Relaxed point defects in CsGaTe2 (I4/mcm)

Each is one defect in a periodic cell, named by the atoms that it adds and removes. Nearby atoms may have rearranged, and its site needn't be the most stable one. Unless it was free, the lattice is the bulk crystal's, which may come from another functional.

Te in place of one Cs atom (Cs11Ga12Te25, charge +2, atomic moments summing to 0.6 μB), relaxed in r2SCAN:
48
Lattice="4.5909 4.5909 10.8061 -4.5909 -4.5909 10.8061 9.1819 -9.1819 0" pbc="T T T"
Cs 4.498 -4.59 1.783
Te 2.841 -0.838 3.254
Te 5.882 -7.852 3.655
Cs 8.824 -9.401 5.335
Cs 4.475 -4.847 5.4
Ga 8.895 -4.577 5.619
Te 5.782 -1.41 6.913
Te 1.399 -3.275 7.058
Te 3.133 1.504 7.157
Te 5.915 -10.653 7.344
Te 3.153 -7.898 7.344
Te 7.653 -6.092 7.3
Ga 0.113 -4.759 8.806
Ga 4.525 -0.043 8.868
Cs 0.087 0.075 8.948
Cs 4.591 -4.534 9.011
Ga 4.576 -9.252 9.134
Ga 9.146 -4.714 9.104
Te -1.154 -3.13 10.526
Te 1.439 -6.067 10.722
Te 3.169 -1.448 10.692
Te 5.991 1.26 10.653
Te 5.994 -7.773 10.849
Te 10.576 -6.047 10.879
Te 7.794 -3.265 10.872
Te 3.295 -10.685 11.04
Ga 0.169 -4.452 12.374
Ga 4.586 -0.058 12.467
Ga 4.539 -9.005 12.625
Cs 4.623 -4.612 12.591
Cs 0.066 -0.009 12.607
Ga 9.159 -4.698 12.668
Te 5.607 -12.674 13.016
Te 1.448 -3.184 14.306
Te 5.984 -1.448 14.284
Te 3.224 1.324 14.277
Te 6.071 -10.385 14.495
Te 3.132 -7.791 14.49
Te 7.78 -6.096 14.48
Ga -0.09 -4.337 16.123
Ga 4.555 -0.089 16.078
Cs 4.678 -4.591 16.178
Ga 9.128 -4.665 16.296
Cs 0.189 0.041 16.351
Te 3.233 -1.518 17.93
Te 5.954 -7.957 18.039
Cs 4.525 -4.795 19.773
Cs 0.019 -0.09 20.176

Cs in place of one Te atom (Cs13Ga12Te23, charge +1), relaxed in r2SCAN:
48
Lattice="4.5909 4.5909 10.8061 -4.5909 -4.5909 10.8061 9.1819 -9.1819 0" pbc="T T T"
Cs 4.455 -4.535 1.727
Cs 0.047 -0.144 1.735
Te 6.074 -7.7 3.428
Te 3.22 -1.361 3.584
Ga 0.012 -4.587 5.415
Cs 4.474 -4.538 5.38
Cs 0.052 -0.119 5.379
Ga 4.583 -0.006 5.425
Ga 9.09 -4.688 5.521
Te 6.057 -10.614 6.892
Te 3.168 -7.703 6.894
Te 1.408 -3.19 7.212
Te 6.01 -1.385 7.194
Te 3.22 1.429 7.198
Te 7.675 -6.089 7.268
Ga 5.226 -8.553 8.569
Cs 4.52 -4.581 8.937
Cs 0.004 -0.067 8.949
Ga 0.025 -4.568 9.018
Ga 9.13 -4.635 8.95
Ga 4.671 0.075 8.95
Te 10.572 -6.027 10.694
Te 7.749 -3.177 10.69
Te 3.269 -1.31 10.728
Te 6.051 1.446 10.74
Te 1.434 -5.946 10.839
Te -1.344 -3.15 10.84
Te 3.216 -10.551 10.892
Cs 5.816 -7.964 11.939
Ga 9.261 -4.5 12.393
Ga 0.042 -4.552 12.638
Cs 4.505 -4.246 12.603
Cs 0.348 -0.089 12.599
Ga 4.664 0.063 12.572
Ga 3.431 -10.34 13.393
Te 7.896 -5.868 14.217
Te 5.988 -1.37 14.396
Te 3.244 1.402 14.395
Te 5.803 -10.762 14.539
Te 3.031 -7.961 14.534
Te 1.418 -3.188 14.463
Ga 9.211 -4.558 16.125
Cs 9.108 -9.191 16.178
Cs 4.581 -4.668 16.167
Te 5.934 -7.848 17.976
Te 3.218 -1.37 18.029
Cs 9.216 -8.982 19.766
Cs 4.793 -4.559 19.77

Cs in place of one Te atom (Cs13Ga12Te23, charge +3), loosely relaxed in r2SCAN:
48
Lattice="4.5909 4.5909 10.8061 -4.5909 -4.5909 10.8061 9.1819 -9.1819 0" pbc="T T T"
Cs 4.489 -4.542 1.801
Cs 0.049 -0.103 1.787
Te 6.013 -7.763 3.533
Te 3.201 -1.38 3.591
Cs 4.576 -4.568 5.384
Cs 0.015 -0.025 5.399
Ga 4.567 -0.023 5.415
Ga 9.208 -4.558 5.513
Te 5.983 -10.627 7.116
Te 3.17 -7.766 7.124
Te 1.384 -3.226 7.144
Te 7.788 -5.977 7.241
Te 6.011 -1.371 7.186
Te 3.223 1.424 7.188
Ga 4.155 -9.615 8.546
Ga 0.013 -4.584 8.993
Ga 9.205 -4.573 9.026
Cs 4.422 -4.313 8.965
Cs 0.281 -0.18 8.958
Ga 4.676 0.084 8.976
Te 3.229 -10.541 10.804
Cs 6.652 -7.119 10.799
Te 1.424 -5.971 10.802
Te 10.543 -6.044 10.804
Te -1.372 -3.17 10.803
Te 7.746 -3.227 10.805
Te 3.308 -1.282 10.804
Te 6.042 1.454 10.804
Ga 0.014 -4.583 12.613
Ga 9.205 -4.575 12.583
Cs 4.424 -4.315 12.642
Cs 0.279 -0.178 12.647
Ga 4.675 0.084 12.632
Ga 4.152 -9.611 13.061
Te 7.784 -5.982 14.362
Te 6.012 -1.371 14.421
Te 3.222 1.424 14.42
Te 5.984 -10.623 14.488
Te 3.163 -7.763 14.482
Te 1.382 -3.225 14.463
Ga 9.206 -4.563 16.09
Cs 4.575 -4.568 16.22
Cs 0.014 -0.028 16.208
Ga 4.567 -0.023 16.191
Te 3.202 -1.383 18.014
Te 6.016 -7.764 18.074
Cs 4.488 -4.542 19.809
Cs 0.051 -0.104 19.82

Cs in place of one Te atom (Cs13Ga12Te23, charge -1), relaxed in r2SCAN:
48
Lattice="4.5909 4.5909 10.8061 -4.5909 -4.5909 10.8061 9.1819 -9.1819 0" pbc="T T T"
Cs 9.148 -9.058 1.79
Cs 4.737 -4.623 1.792
Te 5.973 -7.807 3.605
Te 3.172 -1.423 3.588
Cs 9.102 -9.207 5.376
Cs 4.591 -4.659 5.366
Ga 9.16 -4.622 5.378
Ga 4.526 -0.057 5.438
Te 5.985 -10.714 6.989
Te 3.097 -7.765 7.014
Te 1.355 -3.24 7.143
Te 5.964 -1.418 7.22
Te 3.167 1.379 7.223
Te 7.742 -6.011 7.286
Cs 4.4 -4.523 8.931
Cs 0.027 -0.179 8.937
Ga -0.011 -4.614 8.981
Ga 9.205 -4.557 8.972
Ga 4.618 0.034 8.999
Ga 4.792 -9.027 9.09
Te 3.168 -10.624 10.804
Cs 6.917 -6.808 10.803
Te 1.386 -5.989 10.805
Te 10.55 -6.02 10.803
Te -1.391 -3.22 10.803
Te 7.756 -3.192 10.801
Te 3.206 -1.359 10.804
Te 6.011 1.414 10.803
Ga 4.801 -9.037 12.515
Ga -0.013 -4.614 12.627
Ga 9.205 -4.555 12.632
Ga 4.622 0.031 12.608
Cs 4.402 -4.517 12.674
Cs 0.028 -0.18 12.67
Te 7.741 -6.009 14.319
Te 5.967 -1.421 14.387
Te 3.171 1.376 14.384
Te 1.354 -3.24 14.464
Te 5.993 -10.724 14.62
Te 3.106 -7.773 14.586
Cs 9.106 -9.203 16.231
Cs 4.585 -4.665 16.239
Ga 9.152 -4.616 16.226
Ga 4.53 -0.059 16.169
Te 5.974 -7.808 18.001
Te 3.176 -1.424 18.019
Cs 9.149 -9.055 19.816
Cs 4.74 -4.622 19.812

Cs in place of one Te atom (Cs13Ga12Te23, charge +2, atomic moments summing to 0.6 μB), loosely relaxed in r2SCAN:
48
Lattice="4.5909 4.5909 10.8061 -4.5909 -4.5909 10.8061 9.1819 -9.1819 0" pbc="T T T"
Cs 4.521 -4.435 1.79
Cs 0.145 -0.084 1.804
Te 6.139 -7.634 3.572
Te 3.273 -1.306 3.607
Ga 4.687 -9.103 5.392
Ga 0.066 -4.522 5.397
Cs 4.602 -4.547 5.418
Cs 0.029 0.003 5.404
Te 5.942 -10.655 7.156
Te 3.162 -7.838 7.172
Te 1.47 -3.131 7.186
Te 6.045 -1.329 7.186
Te 3.267 1.462 7.186
Te 7.931 -5.83 7.295
Ga 3.527 -10.267 8.22
Ga 0.078 -4.507 8.987
Cs 4.599 -4.334 8.966
Cs 0.255 0.009 8.987
Ga 4.693 0.101 8.977
Ga 9.312 -4.446 9.076
Te 2.944 -10.829 10.805
Cs 5.568 -8.209 10.799
Te 1.484 -5.895 10.802
Te 10.648 -5.932 10.805
Te -1.305 -3.098 10.803
Te 7.841 -3.096 10.805
Te 3.307 -1.271 10.801
Te 6.071 1.47 10.8
Ga 9.314 -4.445 12.535
Ga 0.079 -4.508 12.618
Cs 4.598 -4.337 12.64
Cs 0.253 0.008 12.621
Ga 4.693 0.103 12.624
Ga 3.528 -10.264 13.388
Te 7.933 -5.83 14.315
Te 3.159 -7.838 14.439
Te 1.47 -3.13 14.419
Te 6.045 -1.329 14.414
Te 3.267 1.464 14.414
Te 5.942 -10.654 14.453
Ga 4.686 -9.103 16.218
Ga 0.067 -4.523 16.205
Cs 4.604 -4.545 16.191
Cs 0.032 0.005 16.201
Te 6.139 -7.636 18.038
Te 3.273 -1.306 17.997
Cs 4.521 -4.437 19.816
Cs 0.143 -0.085 19.805

Ga in place of one Te atom (Cs12Ga13Te23, charge +1), relaxed in r2SCAN:
48
Lattice="4.5909 4.5909 10.8061 -4.5909 -4.5909 10.8061 9.1819 -9.1819 0" pbc="T T T"
Cs 4.604 -4.565 1.814
Cs 0.021 0.013 1.797
Te 5.979 -7.792 3.537
Te 3.222 -1.358 3.586
Ga 0.007 -4.582 5.396
Cs 4.573 -4.588 5.384
Cs -0.01 -0.026 5.398
Ga 9.152 -4.611 5.555
Te 5.984 -10.626 7.022
Te 3.158 -7.767 7.033
Te 1.408 -3.184 7.189
Te 5.997 -1.385 7.2
Te 3.209 1.41 7.203
Te 7.739 -6.016 7.296
Ga 4.633 -9.142 8.659
Ga 0.032 -4.556 9.001
Ga 9.164 -4.598 9.043
Cs 4.568 -4.517 9
Cs 0.071 -0.017 8.991
Ga 4.619 0.028 8.997
Te 3.375 -10.391 10.809
Ga 5.474 -8.335 10.814
Te 1.426 -5.961 10.807
Te 10.578 -6.002 10.807
Te 7.767 -3.179 10.806
Te -1.36 -3.147 10.807
Te 3.227 -1.35 10.806
Te 6.002 1.406 10.808
Ga 0.032 -4.555 12.613
Ga 9.165 -4.597 12.57
Cs 4.568 -4.517 12.614
Cs 0.068 -0.015 12.624
Ga 4.618 0.027 12.616
Ga 4.608 -9.174 12.954
Te 7.74 -6.016 14.315
Te 1.408 -3.184 14.425
Te 5.997 -1.386 14.413
Te 3.207 1.408 14.41
Te 5.986 -10.63 14.592
Te 3.156 -7.773 14.578
Ga 9.151 -4.609 16.058
Ga 0.007 -4.581 16.217
Cs 4.573 -4.59 16.228
Cs -0.011 -0.023 16.215
Te 3.223 -1.358 18.027
Te 5.978 -7.794 18.077
Cs 4.606 -4.564 19.8
Cs 0.023 0.016 19.816

Ga in place of one Te atom (Cs12Ga13Te23, charge +3), relaxed in r2SCAN:
48
Lattice="4.5909 4.5909 10.8061 -4.5909 -4.5909 10.8061 9.1819 -9.1819 0" pbc="T T T"
Cs 4.483 -4.523 1.802
Cs 0.066 -0.109 1.8
Te 6.045 -7.734 3.591
Te 3.182 -1.405 3.6
Cs 4.504 -4.571 5.405
Cs 0.014 -0.094 5.409
Ga 4.564 -0.029 5.405
Ga 9.221 -4.548 5.555
Te 5.966 -10.641 7.102
Te 3.137 -7.778 7.107
Te 1.353 -3.246 7.173
Te 5.968 -1.426 7.19
Te 3.171 1.376 7.193
Te 7.814 -5.952 7.354
Ga 4.261 -9.498 8.598
Ga -0.019 -4.616 9
Cs 4.417 -4.475 8.989
Ga 9.36 -4.417 8.967
Cs 0.116 -0.171 8.986
Ga 4.576 -0.019 8.984
Ga 7.56 -6.182 10.405
Te 3.317 -10.456 10.832
Te 1.376 -6.014 10.8
Te 10.5 -6.018 10.806
Te -1.41 -3.217 10.801
Te 7.775 -3.248 10.804
Te 3.19 -1.376 10.811
Te 5.948 1.352 10.806
Ga -0.02 -4.618 12.6
Cs 4.481 -4.541 12.604
Cs 0.052 -0.11 12.61
Ga 4.579 -0.018 12.623
Ga 9.245 -4.526 12.677
Ga 4.244 -9.521 13.077
Te 7.794 -5.972 14.343
Te 1.361 -3.241 14.408
Te 5.969 -1.431 14.406
Te 3.171 1.379 14.402
Te 5.964 -10.65 14.573
Te 3.134 -7.788 14.572
Ga 9.188 -4.572 16.102
Cs 4.505 -4.526 16.207
Cs 0.063 -0.092 16.198
Ga 4.558 -0.037 16.184
Te 6.106 -7.678 18.019
Te 3.182 -1.403 18.002
Cs 4.473 -4.518 19.808
Cs 0.073 -0.119 19.811

Ga in place of one Te atom (Cs12Ga13Te23, charge -1), loosely relaxed in r2SCAN:
48
Lattice="4.5909 4.5909 10.8061 -4.5909 -4.5909 10.8061 9.1819 -9.1819 0" pbc="T T T"
Cs 9.159 -9.027 1.791
Cs 4.775 -4.589 1.8
Te 5.973 -7.828 3.529
Te 3.198 -1.396 3.596
Cs 4.597 -4.633 5.381
Cs 0.009 -0.064 5.387
Ga 4.555 0.001 5.43
Ga 9.189 -4.682 5.527
Te 6.092 -10.755 6.884
Te 3.241 -7.846 7.011
Te 1.381 -3.211 7.179
Te 5.984 -1.374 7.213
Te 3.177 1.405 7.239
Te 7.742 -6.05 7.31
Ga 5.1 -9.002 8.713
Cs 9.098 -9.22 8.999
Ga -0.031 -4.557 8.994
Cs 4.557 -4.553 8.983
Ga 9.171 -4.633 9.043
Ga 4.603 0.031 9.014
Te 3.396 -10.332 10.809
Ga 4.618 -7.73 10.811
Te 10.581 -6.054 10.806
Te 1.367 -5.91 10.806
Te -1.428 -3.165 10.807
Te 7.775 -3.201 10.807
Te 3.182 -1.347 10.807
Te 6.004 1.419 10.806
Cs 9.092 -9.219 12.615
Ga -0.031 -4.558 12.619
Cs 4.556 -4.55 12.628
Ga 9.172 -4.633 12.57
Ga 4.605 0.031 12.599
Ga 5.102 -9.008 12.904
Te 7.741 -6.046 14.305
Te 1.378 -3.208 14.433
Te 5.986 -1.376 14.399
Te 3.177 1.402 14.374
Te 3.242 -7.85 14.603
Te 6.093 -10.76 14.735
Ga 9.189 -4.679 16.089
Cs 4.594 -4.635 16.234
Cs 0.009 -0.061 16.222
Ga 4.556 -0.001 16.182
Te 3.201 -1.398 18.017
Te 5.975 -7.83 18.086
Cs 9.156 -9.028 19.824
Cs 4.774 -4.588 19.812

Ga in place of one Te atom (Cs12Ga13Te23, charge +2, atomic moments summing to 0.6 μB), loosely relaxed in r2SCAN:
48
Lattice="4.5909 4.5909 10.8061 -4.5909 -4.5909 10.8061 9.1819 -9.1819 0" pbc="T T T"
Cs 4.528 -4.493 1.809
Cs 0.092 -0.068 1.828
Te 6.13 -7.65 3.599
Te 3.184 -1.398 3.619
Ga 4.65 -9.13 5.295
Cs 4.516 -4.58 5.42
Cs 0.011 -0.074 5.41
Ga 4.576 -0.02 5.419
Te 5.967 -10.666 7.021
Te 3.136 -7.804 7.032
Te 1.372 -3.227 7.183
Te 5.965 -1.418 7.218
Te 3.187 1.376 7.219
Te 7.881 -5.877 7.405
Ga 3.832 -9.953 8.356
Ga -0.017 -4.604 8.99
Cs 4.449 -4.548 8.983
Ga 9.428 -4.333 8.97
Cs 0.036 -0.132 8.992
Ga 4.586 -0.014 9.007
Ga 7.622 -6.126 10.506
Te 3.173 -10.599 10.829
Te 1.371 -5.992 10.806
Te 10.562 -5.946 10.803
Te -1.395 -3.208 10.806
Te 7.827 -3.177 10.797
Te 3.188 -1.395 10.808
Te 5.978 1.37 10.805
Ga -0.018 -4.607 12.619
Cs 4.506 -4.595 12.615
Cs -0.007 -0.078 12.607
Ga 4.585 -0.01 12.601
Ga 9.333 -4.419 12.66
Ga 3.876 -9.899 13.257
Te 7.859 -5.897 14.275
Te 1.376 -3.226 14.413
Te 5.961 -1.418 14.385
Te 3.183 1.376 14.385
Te 5.961 -10.666 14.627
Te 3.128 -7.799 14.618
Cs 4.518 -4.542 16.188
Cs 0.045 -0.078 16.198
Ga 4.569 -0.023 16.183
Ga 4.678 -9.093 16.341
Te 6.191 -7.592 18.011
Te 3.183 -1.397 17.992
Cs 4.529 -4.48 19.806
Cs 0.104 -0.071 19.787

Ga in place of one Te atom (Cs12Ga13Te23, charge -2, atomic moments summing to 0.3 μB), relaxed in r2SCAN:
48
Lattice="4.5909 4.5909 10.8061 -4.5909 -4.5909 10.8061 9.1819 -9.1819 0" pbc="T T T"
Cs 9.15 -9.045 1.785
Cs 4.735 -4.618 1.803
Te 5.962 -7.819 3.567
Te 3.203 -1.384 3.591
Cs 9.148 -9.164 5.412
Cs 4.604 -4.627 5.391
Ga 9.151 -4.609 5.401
Ga 4.595 -0.005 5.41
Te 6 -10.626 7.086
Te 3.148 -7.756 7.085
Te 1.387 -3.203 7.198
Te 5.992 -1.403 7.207
Te 3.207 1.397 7.211
Te 7.759 -6.002 7.251
Cs 9.091 -9.158 8.99
Cs 4.609 -4.682 9.01
Ga 0.002 -4.585 9.005
Ga 9.157 -4.604 9.021
Ga 4.612 0.006 9.005
Ga 4.81 -8.962 9.117
Te 3.226 -10.544 10.797
Ga 6.208 -7.563 10.796
Te 1.397 -5.979 10.804
Te 10.589 -5.986 10.803
Te -1.39 -3.187 10.802
Te 7.787 -3.166 10.804
Te 3.207 -1.383 10.803
Te 6.008 1.402 10.803
Ga 4.806 -8.959 12.481
Cs 9.09 -9.155 12.615
Cs 4.613 -4.691 12.595
Ga 0.002 -4.583 12.6
Ga 9.157 -4.606 12.586
Ga 4.61 0.007 12.601
Te 7.762 -6.004 14.359
Te 1.392 -3.202 14.405
Te 5.99 -1.403 14.396
Te 3.207 1.398 14.395
Te 5.996 -10.621 14.516
Te 3.145 -7.756 14.52
Cs 9.145 -9.168 16.19
Cs 4.606 -4.627 16.209
Ga 9.156 -4.61 16.206
Ga 4.592 -0.008 16.194
Te 5.961 -7.818 18.039
Te 3.202 -1.385 18.016
Cs 9.15 -9.046 19.82
Cs 4.735 -4.619 19.805

Ga in place of one Cs atom (Cs11Ga13Te24, charge +2), loosely relaxed in r2SCAN:
48
Lattice="4.5909 4.5909 10.8061 -4.5909 -4.5909 10.8061 9.1819 -9.1819 0" pbc="T T T"
Cs 4.504 -4.693 1.772
Te 3.101 -1.082 3.387
Te 5.845 -7.791 3.582
Cs 8.903 -9.257 5.063
Cs 4.464 -4.71 5.374
Ga 8.818 -4.378 5.727
Te 5.873 -1.453 7.057
Te 5.885 -10.553 7.212
Te 3.08 -7.761 7.224
Te 1.291 -3.276 7.152
Te 3.164 1.426 7.161
Te 7.638 -6.04 7.28
Ga 0.216 -5.007 8.733
Cs 9.186 -9.161 8.869
Ga 4.485 -9.17 8.975
Cs 4.556 -4.517 8.989
Ga 4.524 -0.065 8.959
Ga 9.111 -4.693 9.112
Te 5.942 -7.793 10.746
Te 1.504 -6.166 10.726
Te 3.095 -10.578 10.761
Te 7.718 -3.241 10.817
Te -1.237 -3.138 10.83
Te 3.108 -1.438 10.762
Te 5.939 1.249 10.774
Te 10.512 -6.044 10.864
Ga 4.528 -9.206 12.438
Ga 0.398 -4.573 12.458
Cs 9.162 -9.076 12.604
Cs 4.673 -4.625 12.584
Ga 9.105 -4.645 12.629
Ga 4.521 -0.076 12.572
Ga -2.22 -3.378 13.177
Te 5.882 -10.603 14.331
Te 3.126 1.32 14.348
Te 3.213 -7.882 14.39
Te 7.716 -6.024 14.438
Te 1.486 -3.154 14.38
Te 5.927 -1.457 14.39
Ga 4.465 -0.085 16.121
Cs 4.637 -4.65 16.191
Ga 9.079 -4.572 16.211
Ga 0.024 -4.449 16.212
Cs 9.138 -9.107 16.365
Te 3.1 -1.526 17.968
Te 5.926 -7.858 18.11
Cs 4.439 -4.735 19.774
Cs -0.017 -0.069 20.292

Ga in place of one Cs atom (Cs11Ga13Te24, charge +1, atomic moments summing to 0.6 μB), relaxed in r2SCAN:
48
Lattice="4.5909 4.5909 10.8061 -4.5909 -4.5909 10.8061 9.1819 -9.1819 0" pbc="T T T"
Cs 4.5 -4.677 1.759
Te 3.118 -1.296 3.447
Te 5.812 -7.784 3.557
Cs 8.939 -9.234 4.915
Cs 4.484 -4.682 5.364
Ga 4.558 -0.073 5.422
Ga 8.995 -4.469 5.572
Te 1.338 -3.268 7.081
Te 5.948 -1.497 7.109
Te 5.87 -10.512 7.187
Te 3.05 -7.742 7.204
Te 7.681 -6.014 7.207
Te 3.184 1.338 7.154
Cs -0.024 -0.036 8.811
Ga 0.129 -4.797 8.854
Cs 4.564 -4.551 8.942
Ga 4.475 -9.134 8.966
Ga 4.558 -0.095 8.969
Ga 9.046 -4.638 9.064
Te 1.559 -6.255 10.629
Te 5.939 -7.781 10.747
Te 3.105 -1.459 10.737
Te 3.121 -10.522 10.79
Te 10.441 -5.993 10.834
Te -1.194 -3.28 10.814
Te 7.649 -3.209 10.812
Te 5.939 1.249 10.783
Ga 0.296 -4.863 12.39
Ga 4.491 -9.106 12.495
Cs 9.151 -9.025 12.572
Cs 4.573 -4.621 12.573
Ga 9.034 -4.618 12.615
Ga 4.525 -0.119 12.56
Ga -1.632 -3.16 13.558
Te 1.221 -3.178 14.331
Te 3.131 1.255 14.349
Te 5.883 -10.414 14.441
Te 3.133 -7.793 14.403
Te 7.678 -6.012 14.443
Te 5.933 -1.508 14.364
Ga 4.505 -0.12 16.138
Cs 4.566 -4.62 16.194
Ga 9.045 -4.543 16.199
Cs 9.142 -9.093 16.426
Te 3.136 -1.484 17.999
Te 5.907 -7.825 18.115
Cs 4.452 -4.704 19.773
Cs -0.013 -0.031 20.416

One Cs vacancy (Cs31Ga32Te64, charge -1), relaxed in r2SCAN:
127
Lattice="0 18.3638 0 -18.3638 0 0 -9.1819 9.1819 14.4082" pbc="T T T"
Te -15.066 1.423 0.032
Te -10.565 3.204 0
Te -1.421 3.302 0.039
Te -16.938 15.068 0.032
Te -3.3 16.935 0.03
Cs -13.76 4.618 1.798
Ga -9.179 4.602 1.803
Cs -4.62 4.614 1.799
Ga -18.358 4.668 1.803
Cs -18.362 9.179 1.807
Ga -13.769 9.177 1.801
Cs -9.179 9.178 1.816
Ga -4.604 9.179 1.802
Ga -18.361 13.707 1.806
Cs -13.756 13.762 1.802
Ga -9.177 13.769 1.805
Cs -4.613 13.753 1.799
Ga -13.706 18.359 1.801
Cs -9.178 18.361 1.803
Ga -4.664 18.36 1.798
Te -7.799 3.203 3.609
Te -16.939 3.295 3.57
Te -19.765 6.046 3.609
Te -10.565 5.995 3.613
Te -15.162 7.792 3.612
Te -5.997 7.795 3.615
Te -12.372 10.563 3.608
Te -3.209 10.567 3.605
Te -16.963 12.319 3.615
Te -7.795 12.37 3.613
Te -19.787 15.069 3.573
Te -10.564 15.16 3.612
Te -15.064 16.937 3.577
Te -6.043 16.961 3.614
Te -12.322 19.765 3.605
Te -3.298 19.792 3.561
Cs -18.368 18.367 4.804
Ga -18.334 4.644 5.377
Cs -13.766 4.589 5.406
Ga -9.178 4.599 5.421
Cs -4.59 4.586 5.408
Cs -18.37 9.189 5.401
Ga -13.764 9.175 5.418
Ga -4.6 9.184 5.419
Ga -18.396 13.719 5.381
Cs -13.762 13.768 5.411
Ga -9.183 13.764 5.421
Cs -4.586 13.759 5.407
Ga -13.714 18.332 5.38
Cs -9.187 18.37 5.402
Ga -4.642 18.399 5.375
Cs -9.188 9.189 5.496
Te -16.992 15.14 7.15
Te -21.59 16.995 7.148
Te -15.137 19.737 7.149
Te -16.958 6.018 7.212
Te -7.788 5.985 7.23
Te -21.563 7.792 7.213
Te -12.383 7.788 7.233
Te -15.161 10.568 7.213
Te -5.985 10.566 7.236
Te -19.77 12.35 7.222
Te -10.566 12.383 7.241
Te -7.795 15.17 7.213
Te -12.347 16.956 7.218
Te -6.015 19.775 7.212
Te -19.736 21.593 7.156
Te -10.567 21.565 7.222
Cs -18.36 18.362 8.781
Ga -22.953 9.169 9.034
Cs -18.361 9.18 9.012
Ga -13.782 9.179 9.033
Cs -22.962 13.784 9.007
Ga -18.359 13.769 8.983
Cs -13.785 13.772 9.006
Ga -9.171 13.781 9.037
Ga -22.966 18.361 8.978
Ga -13.767 18.368 8.981
Cs -9.177 18.362 9.013
Cs -22.955 22.966 9.006
Ga -18.369 22.969 8.982
Cs -13.773 22.952 9.007
Ga -9.177 22.952 9.035
Cs -9.179 9.177 9.238
Te -15.199 7.768 10.8
Te -21.533 10.586 10.793
Te -16.975 12.379 10.801
Te -19.754 15.169 10.78
Te -10.588 15.201 10.796
Te -24.35 16.975 10.801
Te -15.17 16.978 10.782
Te -21.563 19.754 10.772
Te -12.38 19.755 10.796
Te -7.773 21.524 10.799
Te -16.976 21.566 10.778
Te -19.757 24.355 10.8
Te -24.322 7.799 10.865
Te -12.407 10.554 10.855
Te -7.804 12.405 10.864
Te -10.552 24.32 10.861
Cs -18.37 18.371 12.498
Ga -13.825 9.148 12.628
Ga -22.902 9.21 12.632
Cs -18.371 9.188 12.6
Cs -22.943 13.772 12.607
Ga -18.371 13.78 12.592
Cs -13.772 13.771 12.603
Ga -9.213 13.826 12.63
Ga -22.947 18.371 12.59
Ga -13.782 18.362 12.592
Cs -9.188 18.369 12.602
Cs -22.944 22.946 12.605
Cs -13.772 22.942 12.608
Ga -9.148 22.899 12.634
Ga -18.362 22.951 12.592
Cs -9.185 9.186 13.207
Te -15.221 10.583 14.395
Te -26.143 15.229 14.393
Te -16.978 15.174 14.394
Te -21.558 16.976 14.396
Te -12.389 16.979 14.402
Te -24.342 19.748 14.403
Te -15.174 19.751 14.401
Te -10.581 21.506 14.406
Te -19.748 21.56 14.404
Te -16.981 24.347 14.399
Te -21.504 26.142 14.4
